Relaxed structures from a DFT study of one triplet O2 molecule in hydrogenated amorphous silicon carbide (SiC:H) with 42% H (modelled as Si40C44H60)

They can include metastable forms, forms that only their symmetry keeps from distorting, and reference structures, such as a clean host or a free molecule. Many lattices were held, and may come from another functional. Learned potentials proposed many of the starting structures, and made any amorphous part.

A cell of the film with one added O2 (44 C, 60 H, 2 O and 40 Si atoms, net moment 2 μB), relaxed in r2SCAN+rVV10:
146
Lattice="11.3069 0.6532 0.2007 0.643 11.8084 0.0345 0.1989 0.0314 11.1319" pbc="T T T"
Si 8.937 5.261 0.348
C 3.967 2.874 0.403
H 11.131 6.172 0.537
H 3.043 10.402 0.469
C 10.314 12.182 0.546
H 3.561 1.882 0.606
H 1.622 6.116 0.688
Si 9.074 2.152 0.799
C 7.153 2.279 0.775
Si 5.687 5.447 0.939
H 5.399 6.914 0.934
Si 1.454 8.532 0.88
C 10.852 9.278 1.056
Si 6.555 0.582 1.234
C 10.328 6.093 1.28
H 1.55 4.468 1.507
O 0.936 1.862 1.575
C 7.438 5.134 1.615
H 5.533 10.263 1.662
H 5.21 0.71 1.809
Si 3.967 4.065 1.83
C 8.185 8.25 1.855
Si 10.072 7.827 2.038
Si 10.068 10.942 2.003
O 0.682 0.767 2.069
H 10.707 5.444 2.075
H 3.126 1.03 2.167
Si 7.487 3.359 2.292
C 2.238 4.588 2.346
C 9.273 2.83 2.528
C 8.221 11.422 2.537
H 10.056 3.584 2.614
C 2.147 8.541 2.607
H 2.191 5.609 2.723
Si 7.556 6.652 2.681
C 5.621 9.978 2.72
H 2.819 7.695 2.8
H 5.025 9.067 2.802
H 2.724 9.46 2.771
Si 7.495 9.736 3.01
H 1.896 3.917 3.141
C 3.477 1.094 3.195
H 9.384 2.108 3.338
H 0.454 6.219 3.271
Si 4.626 2.61 3.459
H 5.33 5.871 3.486
C 6.529 2.498 3.601
H 5.399 7.618 3.638
H 8.672 6.432 3.65
C 5.995 6.712 3.725
H 2.589 1.302 3.815
C 11.006 7.616 3.775
Si 0.727 8.553 3.802
C 10.9 10.684 3.76
Si 4.852 11.292 3.857
H 11.509 11.572 4.01
Si 7.092 0.749 4.066
H 8.06 4.897 4.561
H 3.791 10.582 4.639
H 3.298 5.616 4.843
C 8.037 9.648 4.911
H 0.933 4.255 4.977
C 6.15 11.928 5.001
H 9.292 1.315 5.17
C 4.502 3.199 5.22
H 1.305 8.691 5.169
Si 9.64 10.687 5.217
Si 6.399 3.354 5.258
C 8.46 0.626 5.358
C 7.466 4.852 5.489
Si 6.595 6.498 5.469
Si 10.397 7.177 5.604
H 1.467 2.752 5.69
C 1.473 3.84 5.84
Si 3.255 4.445 5.772
Si 8.282 8.029 5.838
Si 6.716 10.51 6.047
Si 4.881 1.525 6.073
H 9.471 3.337 6.128
H 2.605 0.74 6.295
H 11.476 7.896 6.328
H 5.629 9.511 6.297
H 5.476 6.576 6.444
C 6.535 2.144 6.644
Si 8.808 4.522 6.753
C 3.381 0.988 7.033
H 10.924 9.507 7.01
C 10.209 10.331 6.996
H 0.767 11.725 7.011
Si 7.775 0.853 7.108
H 3.618 5.007 7.095
C 10.166 5.811 7.066
H 11.1 2.515 7.287
Si 0.415 4.171 7.376
H 2.644 7.99 7.465
H 2.979 1.781 7.673
C 8.348 8.143 7.711
C 7.425 11.151 7.695
H 4.168 11.902 7.673
H 5.456 4.279 7.83
Si 11.046 11.657 8.01
Si 6.413 3.173 8.078
Si 8.742 9.858 8.134
C 11.098 3.157 8.172
H 7.374 7.913 8.155
H 11.495 8.424 8.235
H 6.53 6.261 8.321
C 8.059 4.005 8.386
H 3.174 10.601 8.472
H 0.547 2.068 8.643
Si 9.654 7.01 8.551
C 2.753 7.902 8.558
C 9.004 1.001 8.684
H 3.813 7.671 8.749
H 2.463 4.283 8.753
C 1.502 4.813 8.828
H 4.598 2.163 9.039
Si 9.452 2.915 9.057
C 11.211 7.89 9.156
Si 2.362 9.635 9.239
Si 6.481 11.923 9.228
C 5.661 1.976 9.259
Si 7.296 5.473 9.311
Si 1.615 6.62 9.34
H 5.141 11.289 9.347
C 11.866 10.779 9.418
H 1.001 4.377 9.712
H 5.017 4.909 9.882
C 9.132 9.774 9.974
C 8.623 6.535 10.133
H 0.865 0.761 10.242
Si 10.859 9.366 10.232
Si 9.183 11.642 10.312
C 5.976 4.739 10.395
Si 0.909 11.255 10.647
H 3.599 3.309 10.681
H 6.715 8.544 10.697
Si 5.918 2.886 10.832
C 9.799 3.569 10.812
C 7.372 11.573 10.801
H 10.895 3.67 10.89
Si 8.168 8.332 10.966
H 7.185 10.518 11.003
C 2.125 6.939 11.138
H 3.231 6.927 11.15
C 2.337 10.067 11.105

A cell of the film with one added O2 (44 C, 60 H, 2 O and 40 Si atoms, net moment 2 μB), relaxed in r2SCAN+rVV10:
146
Lattice="11.3069 0.6532 0.2007 0.643 11.8084 0.0345 0.1989 0.0314 11.1319" pbc="T T T"
Si 8.972 5.221 0.37
C 4.066 2.9 0.503
H 3.028 10.383 0.513
H 11.166 6.141 0.57
C 10.291 12.117 0.586
H 1.651 6.09 0.707
H 3.648 1.93 0.756
Si 9.108 2.101 0.822
C 7.196 2.239 0.801
H 5.484 6.913 0.95
Si 1.459 8.499 0.9
Si 5.741 5.442 0.964
C 10.859 9.233 1.077
Si 6.571 0.549 1.256
C 10.357 6.056 1.305
H 1.614 4.367 1.456
C 7.482 5.096 1.645
H 5.553 10.223 1.668
H 5.226 0.69 1.833
Si 4.028 4.104 1.9
C 8.201 8.213 1.877
Si 10.06 10.89 2.03
H 10.732 5.407 2.103
Si 10.088 7.788 2.062
H 3.031 1.043 2.219
Si 7.534 3.319 2.317
C 2.246 4.524 2.333
C 9.331 2.775 2.549
H 10.123 3.519 2.635
C 2.16 8.499 2.624
C 8.224 11.381 2.564
H 2.108 5.534 2.716
Si 7.586 6.617 2.711
C 5.628 9.948 2.731
H 2.819 7.641 2.812
H 5.021 9.045 2.817
H 2.751 9.408 2.79
Si 7.501 9.698 3.033
H 1.91 3.822 3.106
C 3.463 1.09 3.223
H 0.467 6.187 3.298
H 9.427 2.051 3.36
Si 4.647 2.596 3.489
H 5.351 5.852 3.51
C 6.558 2.469 3.622
H 8.7 6.407 3.684
C 6.023 6.687 3.749
H 5.436 7.598 3.656
C 11.021 7.585 3.799
Si 0.742 8.521 3.821
C 10.912 10.648 3.775
H 2.616 1.29 3.903
Si 4.861 11.276 3.856
H 11.518 11.543 4.01
Si 7.111 0.714 4.082
H 8.077 4.869 4.585
H 3.805 10.559 4.638
H 3.324 5.569 4.829
C 8.052 9.613 4.931
H 0.96 4.236 4.989
C 6.168 11.899 5.003
H 9.313 1.28 5.18
H 1.323 8.664 5.186
Si 9.656 10.653 5.237
C 4.529 3.166 5.252
Si 6.424 3.322 5.283
C 8.482 0.593 5.373
C 7.483 4.822 5.514
Si 6.613 6.468 5.494
Si 10.415 7.146 5.627
H 1.485 2.726 5.692
Si 3.279 4.417 5.782
C 1.495 3.813 5.851
Si 8.3 7.996 5.861
Si 4.907 1.487 6.084
H 9.484 3.307 6.135
Si 6.731 10.482 6.059
H 2.688 0.565 6.227
H 11.498 7.863 6.349
H 5.64 9.489 6.315
H 5.492 6.549 6.466
C 6.557 2.108 6.668
Si 8.83 4.49 6.771
C 3.389 0.93 6.989
H 10.948 9.475 7.026
C 10.229 10.296 7.015
Si 7.803 0.821 7.124
H 3.638 5.004 7.095
C 10.187 5.779 7.082
H 0.792 11.688 7.055
H 11.091 2.496 7.275
Si 0.437 4.139 7.389
H 2.902 1.76 7.505
H 2.66 7.981 7.491
C 8.367 8.108 7.732
C 7.454 11.122 7.702
H 4.175 11.919 7.727
H 5.48 4.244 7.859
Si 11.06 11.619 8.039
Si 6.442 3.14 8.103
C 11.108 3.123 8.17
H 7.393 7.88 8.178
Si 8.761 9.822 8.151
H 6.562 6.227 8.338
H 11.508 8.394 8.257
C 8.086 3.972 8.405
H 3.166 10.58 8.495
H 0.558 2.014 8.621
Si 9.675 6.973 8.569
C 2.768 7.884 8.584
C 9.02 0.964 8.711
H 2.494 4.266 8.755
C 1.529 4.784 8.837
H 3.828 7.656 8.774
H 4.641 2.162 9.055
Si 9.476 2.877 9.076
C 11.226 7.853 9.174
Si 6.514 11.891 9.234
C 5.693 1.95 9.295
Si 7.327 5.441 9.33
Si 2.365 9.613 9.271
H 5.2 11.205 9.295
Si 1.633 6.591 9.355
C 11.864 10.73 9.447
O 2.509 1.784 9.73
H 1.039 4.34 9.723
H 5.055 4.88 9.915
C 9.139 9.733 9.994
O 2.967 0.766 10.244
C 8.652 6.497 10.155
H 0.637 0.752 10.271
Si 10.865 9.319 10.254
Si 9.185 11.596 10.34
C 6.018 4.719 10.425
H 6.731 8.499 10.713
Si 0.862 11.204 10.685
H 3.673 3.323 10.795
C 9.831 3.523 10.834
C 7.373 11.534 10.823
Si 5.97 2.867 10.87
H 10.928 3.626 10.906
Si 8.184 8.291 10.986
H 7.183 10.479 11.024
C 2.327 10.052 11.137
C 2.144 6.913 11.153
H 3.25 6.912 11.162

A cell of the film with one added O2 (44 C, 60 H, 2 O and 40 Si atoms, net moment 2 μB), relaxed in r2SCAN+rVV10:
146
Lattice="11.3069 0.6532 0.2007 0.643 11.8084 0.0345 0.1989 0.0314 11.1319" pbc="T T T"
C 3.992 2.881 0.416
Si 8.96 5.268 0.371
H 2.962 10.466 0.501
H 3.593 1.886 0.625
H 11.147 6.176 0.582
C 10.297 12.199 0.567
H 1.587 6.134 0.656
Si 9.084 2.165 0.819
C 7.167 2.295 0.795
Si 1.441 8.547 0.887
Si 5.701 5.461 0.972
H 5.424 6.926 0.994
C 10.844 9.292 1.071
Si 6.553 0.601 1.252
C 10.338 6.103 1.318
H 1.559 4.4 1.423
C 7.456 5.145 1.64
H 5.581 10.343 1.724
H 5.208 0.741 1.829
Si 3.966 4.074 1.839
C 8.204 8.265 1.889
Si 10.06 10.958 2.019
H 10.709 5.459 2.122
Si 10.083 7.841 2.067
H 3.017 1.057 2.216
Si 7.505 3.37 2.314
C 2.203 4.544 2.293
C 9.3 2.829 2.549
H 10.09 3.576 2.643
C 2.15 8.54 2.61
C 8.216 11.44 2.557
H 2.097 5.562 2.667
Si 7.571 6.665 2.706
H 2.794 7.672 2.805
H 5.025 9.097 2.78
H 2.758 9.44 2.767
C 5.631 10.004 2.763
Si 7.501 9.753 3.042
H 1.854 3.858 3.073
C 3.436 1.109 3.225
H 0.469 6.248 3.306
H 9.399 2.097 3.352
Si 4.612 2.623 3.47
H 5.338 5.897 3.506
C 6.526 2.518 3.613
H 5.415 7.645 3.645
H 8.683 6.446 3.679
C 6.006 6.737 3.743
C 11.017 7.645 3.8
Si 0.736 8.583 3.814
C 10.903 10.712 3.77
H 2.582 1.316 3.894
Si 4.837 11.311 3.888
H 11.51 11.607 4.009
Si 7.085 0.77 4.082
H 8.059 4.922 4.575
H 3.787 10.591 4.676
H 3.284 5.622 4.795
C 8.043 9.676 4.935
H 0.924 4.271 4.973
C 6.141 11.958 5.021
H 9.28 1.351 5.182
C 4.499 3.224 5.229
H 1.319 8.729 5.177
Si 9.643 10.716 5.233
Si 6.395 3.379 5.267
C 8.456 0.653 5.372
C 7.466 4.875 5.503
Si 6.601 6.525 5.488
Si 10.404 7.209 5.624
H 1.467 2.774 5.691
C 1.468 3.863 5.836
Si 3.248 4.476 5.755
Si 8.287 8.056 5.862
Si 4.877 1.558 6.092
H 9.474 3.364 6.143
Si 6.716 10.538 6.064
H 2.587 0.819 6.3
H 11.484 7.928 6.349
H 5.633 9.535 6.315
H 5.484 6.604 6.465
C 6.532 2.176 6.657
Si 8.812 4.551 6.764
C 3.37 1.021 7.044
H 10.934 9.545 7.022
C 10.209 10.36 7.009
Si 7.771 0.884 7.121
H 3.611 5.072 7.063
C 10.171 5.84 7.073
H 12.057 12.417 7.21
H 11.101 2.542 7.299
Si 0.418 4.196 7.377
H 2.345 8.095 7.418
H 4.142 11.909 7.646
H 2.987 1.797 7.716
C 8.35 8.167 7.735
C 7.429 11.179 7.709
H 5.462 4.319 7.844
Si 11.034 11.697 8.016
Si 6.423 3.214 8.088
C 11.102 3.185 8.183
H 7.374 7.941 8.178
H 11.468 8.462 8.242
Si 8.745 9.883 8.152
C 8.068 4.04 8.4
H 6.543 6.3 8.363
H 3.725 7.734 8.447
C 2.655 7.964 8.47
H 3.199 10.643 8.538
Si 9.66 7.029 8.565
C 8.996 1.034 8.697
H 0.553 2.097 8.651
H 2.475 4.332 8.739
C 1.507 4.848 8.819
H 4.623 2.199 9.06
Si 9.456 2.943 9.071
C 11.199 7.926 9.164
Si 2.336 9.68 9.249
Si 6.489 11.967 9.233
C 5.688 2.018 9.272
Si 7.314 5.504 9.341
Si 1.603 6.658 9.322
H 5.128 11.39 9.309
C 11.853 10.835 9.425
H 1.017 4.409 9.708
H 5.035 4.937 9.908
C 9.142 9.806 9.99
C 8.668 6.537 10.153
Si 10.865 9.402 10.241
H 0.847 0.811 10.308
O 4.708 8.561 10.347
Si 9.176 11.669 10.328
C 5.994 4.769 10.423
H 3.62 3.31 10.694
H 6.83 8.472 10.696
Si 0.88 11.297 10.671
C 9.812 3.578 10.832
C 7.361 11.594 10.813
Si 5.94 2.913 10.851
H 10.909 3.675 10.907
Si 8.242 8.334 10.995
O 5.018 9.572 10.968
H 7.194 10.535 11.006
C 2.113 6.963 11.123
C 2.274 10.106 11.131
H 3.215 6.921 11.151
